Relaxed structures from a DFT study of these cases:
- BCl3 adsorbed on amorphous Al2O3 with 7.2 OH per nm²
- the reaction BCl3 → BCl2* + Cl* on amorphous Al2O3 with 7.2 OH per nm²
- the reaction O-H* + BCl3 → O-BCl2* + HCl on amorphous Al2O3 with 7.2 OH per nm²

They can include metastable forms and reference structures, such as a clean host or a free molecule. Learned potentials proposed many of the starting structures, and made any amorphous part.

A slab (Al36BCl2H13O61), relaxed in r2SCAN+rVV10 with the first 52 atoms held:
113
Lattice="10.3634 0 0 -0.0736 10.699 0 0 0 30" pbc="T T F"
H 0.559 4.656 6
H 9.607 0.713 6.198
H 5.632 10.403 6.731
O 0.467 5.129 6.828
O 9.748 10.666 6.761
H 9.216 6.821 7.071
O 5.081 10.394 7.52
H 5.85 3.325 7.611
H 1.074 0.032 7.696
O 8.667 6.339 7.703
O 9.895 2.857 7.856
O 7.309 9.059 7.923
O 7.394 1.112 8.008
O 5.21 2.731 8.013
O 2.407 3.369 8.13
Al 9.449 4.684 8.081
Al 1.776 5.05 8.104
O 2.843 6.349 8.106
Al 8.641 10.293 8.097
O 1.708 0.529 8.281
Al 1.059 2.227 8.485
Al 5.694 1.061 8.626
O 7.882 4.029 8.639
O 9.609 8.793 8.656
Al 8.473 2.212 8.85
Al 5.698 9.097 8.78
Al 8.071 7.672 8.858
O 3.776 9.044 9.201
Al 3.864 3.176 9.336
O 0.419 4.942 9.326
O 9.387 0.712 9.424
Al 3.141 7.388 9.432
O 4.031 1.361 9.509
O 6.329 7.542 9.528
Al 2.936 10.63 9.5
O 5.972 10.427 9.972
Al 6.879 4.149 10.114
O 0.801 2.328 10.245
O 5.134 4.168 10.174
Al 10.305 8.272 10.16
O 1.593 7.613 10.329
O 9.011 7.104 10.36
O 7.605 2.534 10.503
O 2.728 4.054 10.619
Al 0.226 0.58 10.739
O 4.096 6.629 10.674
Al 0.954 4.024 10.782
O 1.936 10.629 10.955
O 7.274 5.504 11.122
Al 5.875 6.843 11.183
O 9.971 9.604 11.252
Al 4.009 4.947 11.604
Al 5.877 10.121 11.641
Al 8.893 5.93 11.706
O 10.072 4.558 11.962
Al 8.008 1.812 12.093
Al 1.99 7.283 12.081
O 9.732 1.318 12.201
O 6.365 8.45 12.19
O 4.378 10.548 12.498
O 6.875 0.548 12.583
O 2.472 5.654 12.559
O 5.237 5.97 12.617
O 0.282 7.442 12.679
Al 2.544 10.402 12.685
O 4.485 3.603 12.814
Al 10.097 9.146 12.904
O 2.75 8.533 13.067
O 7.602 3.103 13.193
O 2.289 1.457 13.273
O 8.629 5.934 13.516
O 0.891 10.243 13.527
Al 0.383 1.229 13.717
Al 3.498 2.545 13.8
Al 6.005 3.339 13.811
Al 9.715 4.368 13.837
Al 7.069 8.51 13.865
Al 5.348 0.228 14.041
O 8.818 8.623 13.962
Al 2.26 5.404 14.289
Al 5.143 6.148 14.32
O 0.188 2.887 14.379
O 5.051 1.908 14.497
Al 9.961 7.064 14.469
O 0.564 5.535 14.558
O 2.591 3.729 14.803
O 6.498 7.149 14.798
O 6.604 9.977 14.788
O 9.385 0.831 14.907
H 1.658 3.347 14.902
O 6.039 4.724 14.932
O 3.501 6.549 14.871
Al 2.861 8.344 14.94
O 3.881 9.999 14.905
Al 7.65 5.645 15.102
O 0.998 8.065 15.19
O 8.645 4.173 15.364
Al 9.174 2.508 15.692
Al 8.011 10.647 15.673
O 8.858 6.769 15.945
H 3.9 10.07 15.877
H 0.85 8.385 16.089
O 7.574 1.606 16.25
H 8.57 7.607 16.362
O 3.093 8.566 16.685
Cl 2.027 1.1 16.763
O 8.43 9.437 16.841
H 6.965 1.881 16.936
O 10.043 2.4 17.226
H 3.08 7.823 17.286
B 0.553 1.563 17.694
H 8.867 9.671 17.662
Cl 0.367 0.733 19.258
